Relaxed surfaces of Sc2ZrN2 (Immm)

Miller indices refer to the conventional cell with roughly a = 3.2 Å, b = 4.5 Å, c = 9.9 Å. A slab's termination, or an adsorbate's site, needn't be the most stable one. Unless it was free, the lattice is the bulk crystal's, which may come from another functional.

A (010) slab (8 N, 8 Sc and 4 Zr atoms), relaxed in RPBE:
20
Lattice="3.2463 0 0 0 9.9068 0 0 0 21.7993" pbc="T T F"
N 1.623 1.61 7.492
Sc 0 3.085 7.538
Sc 0 6.822 7.538
N 1.623 8.297 7.492
Zr 0 0 7.641
N 0 3.3 9.737
Zr 1.623 4.953 9.706
N 0 6.607 9.737
Sc 1.623 1.803 9.799
Sc 1.623 8.103 9.799
Sc 0 3.15 12
Sc 0 6.757 12
Zr 0 0 12.093
N 1.623 1.653 12.063
N 1.623 8.254 12.063
Zr 1.623 4.953 14.159
Sc 1.623 1.869 14.262
N 0 3.343 14.307
N 0 6.563 14.307
Sc 1.623 8.038 14.262

A (010) slab with H added as an adsorbate (1 H, 16 N, 16 Sc and 8 Zr atoms), relaxed in RPBE with the first 20 atoms held:
41
Lattice="6.4926 0 0 0 9.9068 0 0 0 21.7993" pbc="T T F"
N 1.623 1.61 6.242
N 4.869 1.61 6.242
N 1.623 8.297 6.242
N 4.869 8.297 6.242
Sc 0 3.085 6.288
Sc 3.246 3.085 6.288
Sc 0 6.822 6.288
Sc 3.246 6.822 6.288
Zr 0 0 6.391
Zr 3.246 0 6.391
Sc 1.623 1.803 8.549
Sc 4.869 1.803 8.549
N 0 3.3 8.487
N 3.246 3.3 8.487
Zr 1.623 4.953 8.456
Zr 4.869 4.953 8.456
N 0 6.607 8.487
N 3.246 6.607 8.487
Sc 1.623 8.103 8.549
Sc 4.869 8.103 8.549
Sc 0 3.153 10.748
Sc 3.246 3.155 10.74
Sc 0 6.755 10.749
Sc 3.246 6.752 10.74
Zr 0 -0.001 10.807
Zr 3.246 0.001 10.82
N 1.625 1.658 10.801
N 4.867 1.658 10.801
N 1.626 8.25 10.802
N 4.866 8.25 10.802
Zr 1.619 4.954 12.901
Zr 4.874 4.954 12.901
Sc 1.639 1.882 12.986
Sc 4.854 1.882 12.986
N 3.246 3.343 13.048
N 3.246 6.563 13.047
Sc 1.641 8.025 12.986
Sc 4.852 8.025 12.986
H 0 9.902 12.963
N 0 3.331 13.067
N 0 6.574 13.068

A (010) slab with H added as an adsorbate (1 H, 16 N, 16 Sc and 8 Zr atoms), relaxed in RPBE with the first 20 atoms held:
41
Lattice="6.4926 0 0 0 9.9068 0 0 0 21.7993" pbc="T T F"
N 1.623 1.61 6.242
N 4.869 1.61 6.242
N 1.623 8.297 6.242
N 4.869 8.297 6.242
Sc 0 3.085 6.288
Sc 3.246 3.085 6.288
Sc 0 6.822 6.288
Sc 3.246 6.822 6.288
Zr 0 0 6.391
Zr 3.246 0 6.391
Sc 1.623 1.803 8.549
Sc 4.869 1.803 8.549
N 0 3.3 8.487
N 3.246 3.3 8.487
Zr 1.623 4.953 8.456
Zr 4.869 4.953 8.456
N 0 6.607 8.487
N 3.246 6.607 8.487
Sc 1.623 8.103 8.549
Sc 4.869 8.103 8.549
Zr 0.012 0 10.799
Zr 3.235 0 10.799
N 4.869 1.639 10.816
N 1.623 1.666 10.803
Sc 3.26 3.144 10.763
Sc 6.479 3.144 10.763
Sc 3.26 6.763 10.763
Sc 6.479 6.763 10.763
N 1.623 8.241 10.803
N 4.869 8.268 10.816
Zr 1.623 4.953 12.946
Sc 1.623 1.862 12.999
Zr 4.869 4.953 12.957
Sc 1.623 8.045 12.999
Sc 4.869 1.765 13.074
N 0.001 3.333 13.065
N 3.245 3.333 13.065
N 0.001 6.574 13.065
N 3.245 6.574 13.065
Sc 4.869 8.142 13.074
H 4.869 0 14.291

A (010) slab with OH added as an adsorbate (1 H, 16 N, 1 O, 16 Sc and 8 Zr atoms), relaxed in RPBE with the first 20 atoms held:
42
Lattice="6.4926 0 0 0 9.9068 0 0 0 21.7993" pbc="T T F"
N 1.623 1.61 6.242
N 4.869 1.61 6.242
N 1.623 8.297 6.242
N 4.869 8.297 6.242
Sc 0 3.085 6.288
Sc 3.246 3.085 6.288
Sc 0 6.822 6.288
Sc 3.246 6.822 6.288
Zr 0 0 6.391
Zr 3.246 0 6.391
Sc 1.623 1.803 8.549
Sc 4.869 1.803 8.549
N 0 3.3 8.487
N 3.246 3.3 8.487
Zr 1.623 4.953 8.456
Zr 4.869 4.953 8.456
N 0 6.607 8.487
N 3.246 6.607 8.487
Sc 1.623 8.103 8.549
Sc 4.869 8.103 8.549
Zr 3.258 0 10.801
Zr 6.479 0 10.793
N 1.623 1.639 10.814
N 4.869 1.667 10.8
Sc 0.013 3.142 10.76
Sc 3.232 3.141 10.763
Sc 0.013 6.765 10.76
Sc 3.232 6.765 10.763
N 4.869 8.239 10.8
N 1.623 8.268 10.814
Zr 4.87 4.953 12.937
Sc 4.872 1.878 12.992
Zr 1.625 4.953 12.964
Sc 4.872 8.029 12.992
Sc 1.615 1.761 13.085
N 0.001 3.34 13.063
N 3.243 3.335 13.068
N 0.001 6.566 13.064
N 3.243 6.572 13.068
Sc 1.615 8.146 13.084
O 1.551 0 14.421
H 2.213 0 15.138

A (010) slab with OH added as an adsorbate (1 H, 16 N, 1 O, 16 Sc and 8 Zr atoms), relaxed in RPBE with the first 20 atoms held:
42
Lattice="6.4926 0 0 0 9.9068 0 0 0 21.7993" pbc="T T F"
N 1.623 1.61 6.242
N 4.869 1.61 6.242
N 1.623 8.297 6.242
N 4.869 8.297 6.242
Sc 0 3.085 6.288
Sc 3.246 3.085 6.288
Sc 0 6.822 6.288
Sc 3.246 6.822 6.288
Zr 0 0 6.391
Zr 3.246 0 6.391
Sc 1.623 1.803 8.549
Sc 4.869 1.803 8.549
N 0 3.3 8.487
N 3.246 3.3 8.487
Zr 1.623 4.953 8.456
Zr 4.869 4.953 8.456
N 0 6.607 8.487
N 3.246 6.607 8.487
Sc 1.623 8.103 8.549
Sc 4.869 8.103 8.549
Zr 0 0 10.691
Sc 0 3.156 10.742
Sc 3.246 3.156 10.743
Sc 0 6.751 10.742
Sc 3.246 6.75 10.743
Zr 3.246 0 10.78
N 1.617 1.651 10.811
N 4.876 1.651 10.811
N 1.617 8.255 10.811
N 4.876 8.255 10.811
Zr 1.627 4.953 12.904
Zr 4.866 4.953 12.904
Sc 1.628 1.869 12.992
Sc 4.864 1.869 12.992
N 0 3.324 13.045
N 0 6.581 13.046
Sc 1.628 8.038 12.992
Sc 4.865 8.038 12.992
N 3.246 3.334 13.06
N 3.246 6.572 13.06
O 0 9.9 13.511
H 0 0.004 14.491

A (010) slab with O added as an adsorbate (16 N, 1 O, 16 Sc and 8 Zr atoms), relaxed in r2SCAN with the first 20 atoms held:
41
Lattice="6.4456 0 0 0 9.8325 0 0 0 21.7148" pbc="T T F"
N 1.611 1.599 6.255
N 4.834 1.599 6.255
Sc 0 3.064 6.286
Sc 3.223 3.064 6.286
Sc 0 6.768 6.286
Sc 3.223 6.768 6.286
N 1.611 8.233 6.255
N 4.834 8.233 6.255
Zr 0 0 6.399
Zr 3.223 0 6.399
Zr 1.611 4.916 8.438
Zr 4.834 4.916 8.438
Sc 1.611 1.792 8.523
Sc 4.834 1.792 8.523
N 0 3.273 8.459
N 3.223 3.273 8.459
N 0 6.56 8.459
N 3.223 6.56 8.459
Sc 1.611 8.041 8.523
Sc 4.834 8.041 8.523
Zr 0 0 10.731
Zr 3.223 0 10.691
Sc 0 3.141 10.682
Sc 3.223 3.121 10.708
Sc 0 6.691 10.682
Sc 3.223 6.711 10.708
N 1.601 1.642 10.759
N 4.844 1.642 10.759
N 1.601 8.191 10.758
N 4.844 8.191 10.758
Zr 1.628 4.917 12.842
Zr 4.817 4.917 12.842
Sc 1.568 1.774 12.908
Sc 4.877 1.774 12.908
N 0 3.288 12.945
N 0 6.546 12.946
Sc 1.568 8.059 12.907
Sc 4.877 8.059 12.907
O 0 0 12.988
N 3.223 3.296 12.975
N 3.223 6.538 12.975

A (010) slab (12 N, 12 Sc and 6 Zr atoms), relaxed in r2SCAN:
30
Lattice="3.2228 0 0 0 9.8325 0 0 0 26.1914" pbc="T T F"
N 1.611 1.604 7.516
Sc 0 3.057 7.529
Sc 0 6.775 7.529
N 1.611 8.228 7.516
Zr 0 0 7.696
N 0 3.293 9.715
Zr 1.611 4.916 9.691
N 0 6.54 9.715
Sc 1.611 1.817 9.772
Sc 1.611 8.015 9.772
Zr 0 0 11.948
N 1.611 1.636 11.98
Sc 0 3.136 11.984
Sc 0 6.696 11.984
N 1.611 8.197 11.98
Sc 1.611 1.78 14.207
N 0 3.28 14.211
Zr 1.611 4.916 14.243
N 0 6.552 14.211
Sc 1.611 8.053 14.207
Sc 0 3.099 16.419
Sc 0 6.733 16.419
Zr 0 0 16.5
N 1.611 1.624 16.476
N 1.611 8.209 16.476
Zr 1.611 4.916 18.496
Sc 1.611 1.859 18.663
N 0 3.312 18.675
N 0 6.521 18.675
Sc 1.611 7.974 18.663

A (010) slab with Sc4 beyond the crystal's formula (20 N, 24 Sc and 10 Zr atoms), relaxed in r2SCAN:
54
Lattice="3.2228 0 0 0 19.6651 0 0 0 26.1914" pbc="T T F"
N 1.611 1.588 7.548
Sc 0 3.052 7.564
Sc 0 6.526 7.56
Sc 0 13.142 7.589
Sc 0 16.607 7.588
N 1.611 18.068 7.564
Zr 0 19.662 7.718
N 0 3.276 9.735
Zr 1.611 4.947 9.655
N 0 6.632 9.681
Sc 1.611 8.107 9.732
N 0 13.035 9.708
Zr 1.611 14.719 9.692
Sc 1.611 1.812 9.794
Sc 1.611 11.558 9.751
N 0 16.393 9.759
Sc 1.611 17.857 9.812
Sc 0 6.711 11.928
Sc 0 12.943 11.949
N 1.611 1.633 11.99
Sc 0 3.145 11.978
N 1.611 8.207 11.955
Zr 0 9.834 12.007
N 1.611 11.453 11.982
Sc 0 16.532 11.997
N 1.611 18.038 12.017
Zr 0 19.663 11.991
Sc 1.611 1.771 14.214
N 0 3.283 14.202
Zr 1.611 4.918 14.201
N 0 6.543 14.174
Sc 1.611 8.049 14.194
Sc 1.611 11.638 14.242
N 0 13.128 14.209
Zr 1.611 14.747 14.184
N 0 16.375 14.237
Sc 1.611 17.871 14.263
Sc 0 3.104 16.397
Sc 0 6.725 16.38
N 1.611 8.188 16.432
Sc 0 13.024 16.441
N 1.611 1.641 16.456
Zr 0 9.862 16.5
N 1.611 11.546 16.483
Sc 0 16.474 16.46
N 1.611 17.95 16.51
Zr 0 19.635 16.537
Zr 1.611 4.919 18.473
Sc 1.611 1.864 18.627
N 0 3.328 18.644
N 0 6.513 18.627
Sc 1.611 7.975 18.603
Sc 1.611 11.44 18.603
Sc 1.611 18.056 18.632

A (010) slab with Sc2 beyond the crystal's formula (20 N, 22 Sc and 10 Zr atoms), relaxed in r2SCAN:
52
Lattice="3.2228 0 0 0 19.6651 0 0 0 26.1914" pbc="T T F"
N 1.611 1.586 7.541
Sc 0 3.024 7.514
Sc 0 13.132 7.595
Sc 0 16.608 7.582
N 1.611 18.068 7.578
Zr 0 0.001 7.76
Zr 1.611 5.006 9.58
N 0 3.382 9.7
N 0 6.593 9.712
N 0 13.043 9.718
Zr 1.611 14.72 9.692
Sc 1.611 1.882 9.779
Sc 1.611 8.062 9.764
Sc 1.611 11.568 9.766
N 0 16.384 9.753
Sc 1.611 17.845 9.808
Zr 0 0.02 11.904
N 1.611 8.158 11.948
N 1.611 1.671 11.967
Sc 0 3.163 11.998
Sc 0 6.67 11.977
Zr 0 9.809 11.99
N 1.611 11.448 11.981
Sc 0 12.945 11.961
Sc 0 16.533 11.995
N 1.611 18.044 11.993
Sc 1.611 1.754 14.193
N 0 3.246 14.224
N 0 6.538 14.199
Sc 1.611 8.048 14.197
Sc 1.611 11.636 14.23
N 0 13.134 14.211
Zr 1.611 14.772 14.201
N 0 16.423 14.244
Sc 1.611 17.911 14.215
Zr 1.611 4.896 14.287
Sc 0 3.034 16.413
Sc 0 6.736 16.384
N 1.611 8.198 16.438
Sc 0 13.013 16.425
Sc 0 16.519 16.427
N 1.611 1.534 16.491
Zr 0 9.861 16.499
N 1.611 11.539 16.473
N 1.611 17.989 16.479
Zr 0 19.575 16.612
Zr 1.611 4.916 18.431
N 0 6.513 18.614
Sc 1.611 7.973 18.609
Sc 1.611 11.449 18.597
Sc 1.611 1.892 18.677
N 0 3.33 18.65

A (010) slab (20 N, 20 Sc and 10 Zr atoms), relaxed in r2SCAN:
50
Lattice="3.2228 0 0 0 19.6651 0 0 0 26.1914" pbc="T T F"
Sc 0 3.022 7.529
Sc 0 16.634 7.544
N 1.611 1.581 7.564
N 1.611 18.075 7.575
Zr 0 19.662 7.795
Zr 1.611 4.997 9.591
Zr 1.611 14.67 9.614
N 0 3.375 9.711
N 0 6.585 9.717
N 0 13.085 9.735
N 0 16.291 9.726
Sc 1.611 1.877 9.792
Sc 1.611 8.049 9.771
Sc 1.611 11.621 9.781
Sc 1.611 17.787 9.804
N 1.611 8.165 11.933
Zr 0 9.839 11.92
N 1.611 11.499 11.944
Zr 0 19.659 11.883
N 1.611 1.661 11.975
Sc 0 3.161 12.002
Sc 0 6.677 11.981
Sc 0 12.987 11.997
Sc 0 16.506 12.016
N 1.611 18.007 11.987
Sc 1.611 1.755 14.189
N 0 3.255 14.217
N 0 6.575 14.204
Sc 1.611 8.075 14.175
Sc 1.611 11.595 14.194
N 0 13.082 14.248
Sc 1.611 17.904 14.21
Zr 1.611 4.922 14.309
Zr 1.611 14.742 14.272
N 0 16.417 14.258
Sc 0 3.039 16.399
Sc 0 6.794 16.387
Sc 0 12.961 16.41
Sc 0 16.532 16.42
N 1.611 1.542 16.48
N 1.611 8.29 16.465
N 1.611 11.496 16.456
N 1.611 17.996 16.475
Zr 0 9.911 16.578
Zr 0 19.584 16.6
Zr 1.611 4.919 18.397
N 0 3.335 18.628
N 0 6.506 18.617
Sc 1.611 7.947 18.647
Sc 1.611 1.894 18.662

A (010) slab with Sc2Zr beyond the crystal's formula (18 N, 20 Sc and 10 Zr atoms), relaxed in r2SCAN:
48
Lattice="3.2228 0 0 0 19.6651 0 0 0 23.9531" pbc="T T F"
N 1.611 1.615 7.521
Sc 0 3.059 7.545
N 1.611 8.192 7.485
Sc 0 16.635 7.531
N 1.611 18.081 7.52
Sc 0 6.687 7.559
Zr 0 9.663 7.649
Sc 0 13.043 7.557
Zr 0 0.021 7.686
Zr 1.611 14.738 9.642
N 0 3.281 9.732
Zr 1.611 4.922 9.704
Sc 1.611 11.639 9.732
N 0 13.136 9.72
N 0 16.417 9.702
Sc 1.611 1.804 9.788
N 0 6.503 9.753
Sc 1.611 8.03 9.759
Sc 1.611 17.875 9.774
Sc 0 12.977 11.947
Zr 0 0 11.977
N 1.611 1.649 11.985
Sc 0 3.144 11.995
Sc 0 6.688 12.006
N 1.611 8.202 11.993
Zr 0 9.833 11.977
N 1.611 11.463 11.96
Sc 0 16.521 11.958
N 1.611 18.016 11.968
Sc 1.611 1.79 14.179
N 0 6.529 14.233
Sc 1.611 8.026 14.221
Sc 1.611 11.635 14.194
N 0 13.162 14.2
Zr 1.611 14.744 14.249
N 0 16.384 14.221
Sc 1.611 17.861 14.165
N 0 3.248 14.251
Zr 1.611 4.927 14.311
Zr 0 10.002 16.304
Zr 0 19.644 16.267
N 1.611 1.584 16.433
Sc 0 3.03 16.422
Sc 0 6.622 16.396
Sc 0 12.978 16.394
Sc 0 16.606 16.408
N 1.611 18.05 16.433
N 1.611 11.473 16.468

A (031) slab (14 N, 14 Sc and 7 Zr atoms), relaxed in r2SCAN:
35
Lattice="3.2228 0 0 1.6114 14.9177 0 0 0 24.7882" pbc="T T F"
Sc 1.611 8.161 7.532
N 3.223 6.737 7.768
Zr 1.611 5.195 8.192
N 3.223 3.594 8.254
Sc 1.611 2.151 8.486
Sc 3.223 13.472 9.008
N 1.611 12.016 9.18
Zr 3.223 10.427 9.277
N 1.611 8.828 9.636
Sc 3.223 7.357 9.947
Sc 3.223 3.729 10.514
N 1.611 2.263 10.669
Zr 3.223 0.642 10.865
N 3.223 13.922 11.132
Sc 1.611 12.465 11.405
Sc 1.611 9.002 11.915
N 3.223 7.511 12.132
Zr 1.611 5.868 12.394
N 3.223 4.225 12.656
Sc 1.611 2.735 12.873
Sc 3.223 14.189 13.383
N 1.611 12.732 13.656
Zr 3.223 11.094 13.923
N 1.611 9.474 14.119
Sc 3.223 8.007 14.274
Sc 3.223 4.38 14.841
N 1.611 2.908 15.153
Zr 3.223 1.309 15.511
N 3.223 14.638 15.609
Sc 1.611 13.182 15.78
Sc 1.611 9.585 16.302
N 3.223 8.143 16.534
Zr 1.611 6.541 16.596
N 3.223 4.999 17.02
Sc 1.611 3.575 17.256

A (035) slab (18 N, 18 Sc and 9 Zr atoms), relaxed in r2SCAN with the first 20 atoms held:
45
Lattice="3.2228 0 0 1.6114 18.5141 0 0 0 27.0938" pbc="T T F"
Sc 1.611 8.195 11.273
N 1.611 4.118 11.557
Zr 1.611 0.143 11.764
N 3.223 14.681 11.971
Sc 3.223 10.604 12.255
Sc 3.223 2.926 12.462
N 1.611 17.363 12.746
Zr 1.611 13.387 12.953
N 1.611 9.412 13.16
Sc 1.611 5.335 13.444
Sc 3.223 16.171 13.65
N 3.223 12.094 13.934
Zr 3.223 8.118 14.141
N 3.223 4.142 14.348
Sc 3.223 0.065 14.632
Sc 1.611 10.901 14.839
N 1.611 6.824 15.123
Zr 1.611 2.848 15.33
N 3.223 17.387 15.537
Sc 3.223 13.31 15.821
Sc 1.611 13.187 7.548
Zr 3.223 15.744 8.316
N 3.223 11.93 8.393
Sc 3.223 7.876 8.729
N 1.611 14.577 9.227
Zr 1.611 10.654 9.25
N 1.611 6.706 9.6
Sc 1.611 2.594 9.942
Sc 3.223 13.389 10.136
N 3.223 9.354 10.33
Zr 3.223 5.384 10.483
N 3.223 1.46 10.827
Sc 1.611 15.855 11.065
Sc 3.223 5.68 16.136
N 3.223 1.552 16.272
Zr 1.611 16.123 16.608
N 1.611 12.158 16.764
Sc 1.611 8.163 16.892
Sc 1.611 0.39 17.151
N 3.223 14.821 17.489
N 3.223 7.161 17.718
Zr 3.223 10.924 17.846
Sc 1.611 13.647 18.376
N 1.611 9.515 18.7
Sc 3.223 8.292 19.372

A (114) slab (12 N, 12 Sc and 6 Zr atoms), relaxed in r2SCAN:
30
Lattice="5.516 0 0 1.008 7.1787 0 0 0 24.9218" pbc="T T F"
Sc 5.716 4.629 7.55
N 1.09 6.535 7.897
Zr 0.74 1.376 8.104
N 1.775 3.575 8.328
Sc 2.756 5.52 8.613
Sc 3.589 2.719 9.218
N 4.597 4.662 9.39
Zr 5.463 6.701 9.811
N 5.438 1.592 9.994
Sc 0.865 3.605 10.303
Sc 1.778 0.788 11.094
N 2.694 2.761 11.266
Zr 3.66 4.809 11.576
N 4.581 6.911 11.885
Sc 4.513 1.704 12.038
Sc 0.87 6.046 12.884
N 0.802 0.839 13.037
Zr 1.723 2.941 13.346
N 2.689 4.988 13.655
Sc 3.605 6.962 13.828
Sc 4.518 4.145 14.619
N 5.461 6.158 14.927
Zr 5.436 1.049 15.111
N 0.786 3.088 15.532
Sc 1.794 5.031 15.703
Sc 2.627 2.23 16.308
N 3.608 4.175 16.594
Zr 4.643 6.373 16.818
N 4.293 1.215 17.025
Sc 5.183 3.121 17.372

A (012) slab (14 N, 14 Sc and 7 Zr atoms), relaxed in r2SCAN with the first 14 atoms held:
35
Lattice="3.2228 0 0 0 13.298 0 0 0 27.4771" pbc="T T F"
Sc 0 3.72 11.702
N 1.611 10.243 11.818
N 0 12.983 12.349
Sc 1.611 6.207 12.465
Zr 0 9.042 12.911
Sc 1.611 11.876 13.357
N 0 5.1 13.473
N 1.611 7.841 14.004
Sc 0 1.065 14.12
Zr 1.611 3.9 14.566
Sc 0 6.734 15.012
N 1.611 13.256 15.128
N 0 2.699 15.659
Sc 1.611 9.221 15.775
Sc 0 8.368 7.545
Zr 1.611 10.992 8.098
N 1.611 7.187 8.498
N 0 9.895 9.095
Sc 1.611 3.173 9.198
Zr 0 5.99 9.465
Sc 1.611 8.79 10.104
N 0 2.102 10.173
N 1.611 4.794 10.658
Sc 0 11.313 10.814
Zr 1.611 0.84 11.147
Zr 0 12.093 16.297
Sc 1.611 1.666 16.782
N 0 8.164 16.818
Sc 0 4.205 17.3
N 1.611 10.886 17.294
Zr 1.611 7.04 18.01
N 1.611 3.284 18.214
Sc 0 9.8 18.288
N 0 5.714 18.983
Sc 1.611 4.555 19.762
